Relaxed surfaces of Ta3B3N (Cmcm)

Miller indices refer to the conventional cell with roughly a = 3.2 Å, b = 28.6 Å, c = 3.1 Å. A slab's termination, or an adsorbate's site, needn't be the most stable one. Unless it was free, the lattice is the bulk crystal's, which may come from another functional.

A (010) slab (6 B, 2 N and 6 Ta atoms), relaxed in r2SCAN:
14
Lattice="3.1085 0 0 0 3.2243 0 0 0 27.084" pbc="T T F"
N 0.777 0 7.444
Ta 2.331 1.612 7.766
Ta 0.777 0 9.616
B 2.331 1.612 10.291
B 0.777 1.612 11.295
Ta 2.331 0 12.201
B 0.777 1.612 13.101
B 2.331 1.612 13.983
Ta 0.777 0 14.883
B 2.331 1.612 15.789
B 0.777 1.612 16.793
Ta 2.331 0 17.468
Ta 0.777 1.612 19.318
N 2.331 0 19.64
